Relaxed structures: R-3c ScBO3(10-11) on P21 Te2O5(001)

2 cells of ScBO3(10-11) on 2 of Te2O5(001), with [1-210] along [010]; the film is strained by +2.0% and −1.8% in the plane and +0.2% along its normal. The learned potential PET-MAD placed the film on the substrate, for up to three pairs of terminations. DFT then relaxed up to 6 Å on each side of the interface, with the rest of the substrate held and the rest of the film rigid, and the same atoms of each slab alone.

The interface (20 B, 120 O, 20 Sc and 24 Te atoms), relaxed in r2SCAN+rVV10:
184
Lattice="4.6808 0 0 0 10.7413 0 0 0 56" pbc="T T F"
O 1.762 0.84 6.535
O 1.762 6.211 6.535
Te 0.272 1.297 7.42
Te 0.272 6.667 7.42
O 0.951 2.681 8.648
O 0.951 8.052 8.648
O 0.422 5.297 8.802
O 0.422 10.668 8.802
O 2.999 1.237 9.62
O 2.999 6.608 9.62
O 3.069 3.908 9.656
O 3.069 9.278 9.656
Te 1.829 2.623 10.332
Te 1.829 7.994 10.332
Te 4.152 5.284 10.48
Te 4.152 10.654 10.48
O 0.676 1.296 11.176
O 0.733 3.983 11.151
O 0.676 6.667 11.176
O 0.733 9.354 11.151
O 2.795 2.541 11.992
O 2.795 7.911 11.992
O 3.325 5.239 12.173
O 3.325 10.61 12.173
Te 2.35 1.25 13.353
Te 2.35 6.62 13.353
O 3.993 1.565 14.189
O 3.993 6.936 14.189
O 1.652 2.97 14.286
O 1.652 8.341 14.286
Te 0.009 3.286 15.123
Te 0.009 8.656 15.123
O 0.985 4.667 16.302
O 0.985 10.037 16.302
O 0.438 2.013 16.485
O 0.438 7.383 16.485
O 3.051 0.617 17.324
O 3.064 3.296 17.286
O 3.051 5.987 17.324
O 3.064 8.667 17.286
Te 1.836 4.66 17.955
Te 1.836 10.031 17.955
Te 4.176 1.944 18.148
Te 4.176 7.314 18.148
O 0.71 0.617 18.779
O 0.724 3.308 18.817
O 0.71 5.987 18.779
O 0.724 8.679 18.817
O 2.779 4.591 19.617
O 2.779 9.962 19.617
O 3.325 1.937 19.8
O 3.325 7.308 19.8
Te 2.35 3.318 20.98
Te 2.35 8.689 20.98
O 3.993 3.634 21.816
O 3.993 9.004 21.816
O 1.652 5.039 21.914
O 1.652 10.41 21.914
Te 0.009 5.354 22.75
Te 0.009 10.725 22.75
O 0.958 1.347 23.918
O 0.368 4.034 24.098
O 0.92 6.673 24.072
O 0.413 9.428 24.104
O 3.056 0.011 24.926
O 2.922 8.096 24.948
O 2.904 2.726 24.966
O 3.037 5.391 24.956
Te 1.775 1.305 25.587
Te 1.811 6.707 25.745
Te 4.096 4.014 25.755
Te 4.123 9.338 25.75
O 0.553 2.585 26.355
O 0.669 10.685 26.448
O 0.72 5.249 26.513
O 0.578 8.012 26.467
O 2.674 1.35 27.285
O 2.728 6.72 27.344
O 3.177 9.36 27.405
O 3.348 4.064 27.482
Te 1.688 3.723 28.574
Te 2.45 10.659 28.651
Sc 3.318 6.968 29.28
O 0.445 7.761 29.375
O 4.035 0.08 29.555
O 2.838 2.57 29.555
O 2.1 5.207 29.656
O 2.474 8.601 30.232
O 0.234 3.438 30.38
B 1.091 8.347 30.402
B 3.597 3.166 30.581
O 4.218 6.066 31.242
O 1.926 0.46 31.397
Sc 3.652 10.178 31.534
Sc 1.196 4.843 31.609
O 0.505 8.726 31.591
O 2.933 3.499 31.723
B 1.26 0.966 32.449
O 4.555 1.081 32.433
B 3.581 6.413 32.396
O 2.2 6.493 32.396
O 0.573 3.906 33.335
O 2.904 9.257 33.32
Sc 3.561 2.618 33.492
Sc 1.207 8.027 33.455
O 1.914 1.329 33.63
O 4.268 6.655 33.575
O 0.271 9.658 34.438
B 1.253 4.251 34.481
O 2.624 4.281 34.472
B 3.575 9.62 34.462
O 4.26 1.82 35.297
O 1.92 7.19 35.297
Sc 1.24 0.517 35.456
Sc 3.581 5.888 35.456
O 0.562 4.582 35.617
O 2.903 9.953 35.617
O 2.202 2.134 36.454
B 3.578 2.133 36.454
B 1.237 7.503 36.454
O 4.543 7.505 36.454
O 2.901 5.06 37.293
O 0.56 10.431 37.293
Sc 1.242 3.751 37.452
Sc 3.582 9.122 37.452
O 4.26 2.448 37.61
O 1.919 7.819 37.61
B 3.584 5.369 38.45
B 1.244 10.74 38.45
O 0.279 5.368 38.45
O 2.619 10.739 38.45
O 1.92 2.918 39.288
O 4.26 8.289 39.288
Sc 3.581 1.615 39.447
Sc 1.24 6.986 39.447
O 0.562 0.31 39.607
O 2.903 5.681 39.607
B 1.237 3.231 40.444
O 4.543 3.233 40.444
O 2.202 8.604 40.444
B 3.578 8.602 40.444
O 2.901 0.788 41.284
O 0.56 6.158 41.284
Sc 3.582 4.85 41.442
Sc 1.242 10.22 41.442
O 1.919 3.546 41.6
O 4.26 8.917 41.6
O 0.279 1.096 42.441
B 3.584 1.097 42.44
B 1.244 6.467 42.44
O 2.619 6.466 42.441
O 4.26 4.017 43.278
O 1.92 9.387 43.278
Sc 1.24 2.714 43.437
Sc 3.581 8.084 43.437
O 2.903 1.409 43.597
O 0.562 6.779 43.597
B 3.568 4.34 44.411
B 1.239 9.708 44.438
O 2.2 4.323 44.451
O 4.544 9.688 44.457
O 2.922 7.168 45.142
O 0.557 1.889 45.279
Sc 1.249 5.951 45.437
Sc 3.583 0.603 45.493
O 4.25 4.684 45.566
O 1.924 10.028 45.592
B 3.548 7.511 46.302
B 1.191 2.241 46.477
O 2.575 2.185 46.502
O 0.221 7.483 46.474
Sc 3.606 3.812 47.286
O 4.253 10.5 47.291
O 1.896 5.147 47.364
O 2.747 7.799 47.366
Sc 1.208 9.258 47.442
O 0.489 2.673 47.539
B 3.656 9.931 48.415
O 4.494 5.358 48.539
B 1.189 5.599 48.466
O 2.379 10.141 48.736
Sc 3.568 7.106 49.041
O 4.446 8.945 49.04
O 1.745 6.376 49.441

The strained slab of R-3c ScBO3(10-11) alone (20 B, 60 O and 20 Sc atoms), relaxed in r2SCAN+rVV10:
100
Lattice="4.6808 0 0 0 10.7413 0 0 0 33.6" pbc="T T F"
O 0.731 7.573 6.817
O 2.701 5.026 7.221
Sc 3.571 6.867 7.194
O 0.093 3.826 7.52
O 2.659 8.608 7.717
B 3.497 4.038 7.84
B 1.281 8.359 7.792
O 1.979 0.541 8.709
Sc 1.267 4.721 8.805
O 4.399 6.171 8.873
O 0.575 8.816 8.89
O 2.895 3.469 8.965
Sc 3.548 10.153 8.954
O 4.574 1.043 9.743
B 1.279 0.983 9.771
O 2.246 6.495 9.769
B 3.602 6.463 9.938
O 0.549 3.944 10.655
O 2.901 9.287 10.68
Sc 3.57 2.626 10.756
Sc 1.219 8.025 10.814
O 1.912 1.341 10.967
O 4.229 6.801 11.099
B 1.234 4.261 11.811
O 2.61 4.284 11.791
B 3.582 9.63 11.835
O 0.272 9.65 11.795
O 4.249 1.82 12.651
O 1.908 7.19 12.651
Sc 1.229 0.517 12.81
Sc 3.569 5.888 12.81
O 0.551 4.582 12.97
O 2.891 9.953 12.97
O 2.191 2.134 13.807
B 3.566 2.133 13.807
B 1.226 7.503 13.807
O 4.531 7.505 13.807
O 2.889 5.06 14.647
O 0.549 10.43 14.647
Sc 1.23 3.751 14.806
Sc 3.571 9.122 14.806
O 4.248 2.448 14.963
O 1.908 7.819 14.963
O 0.268 5.368 15.804
B 3.573 5.369 15.803
B 1.232 10.74 15.803
O 2.608 10.739 15.804
O 1.908 2.918 16.641
O 4.249 8.289 16.641
Sc 3.569 1.615 16.8
Sc 1.229 6.986 16.8
O 0.551 0.31 16.96
O 2.891 5.681 16.96
B 1.226 3.231 17.798
O 4.531 3.233 17.798
O 2.191 8.603 17.798
B 3.566 8.602 17.798
O 2.889 0.788 18.637
O 0.549 6.158 18.637
Sc 3.571 4.849 18.796
Sc 1.23 10.22 18.796
O 1.908 3.546 18.954
O 4.248 8.917 18.954
O 0.268 1.096 19.794
B 3.573 1.097 19.794
B 1.232 6.467 19.794
O 2.608 6.466 19.794
O 4.249 4.017 20.632
O 1.908 9.387 20.632
Sc 1.229 2.714 20.791
Sc 3.569 8.084 20.791
O 2.891 1.409 20.951
O 0.551 6.779 20.951
O 2.188 4.323 21.804
B 3.557 4.34 21.765
B 1.227 9.708 21.791
O 4.533 9.688 21.811
O 2.911 7.168 22.495
O 0.545 1.889 22.632
Sc 3.572 0.603 22.846
Sc 1.238 5.951 22.791
O 4.239 4.684 22.919
O 1.912 10.028 22.945
B 3.537 7.511 23.655
B 1.179 2.241 23.83
O 0.209 7.483 23.828
O 2.564 2.185 23.855
Sc 3.595 3.812 24.64
O 4.242 10.5 24.644
O 1.884 5.146 24.717
O 2.736 7.799 24.72
Sc 1.196 9.258 24.795
O 0.477 2.673 24.893
B 1.178 5.599 25.819
B 3.644 9.931 25.769
O 4.483 5.358 25.892
O 2.368 10.141 26.089
Sc 3.556 7.106 26.394
O 4.434 8.945 26.393
O 1.733 6.376 26.795
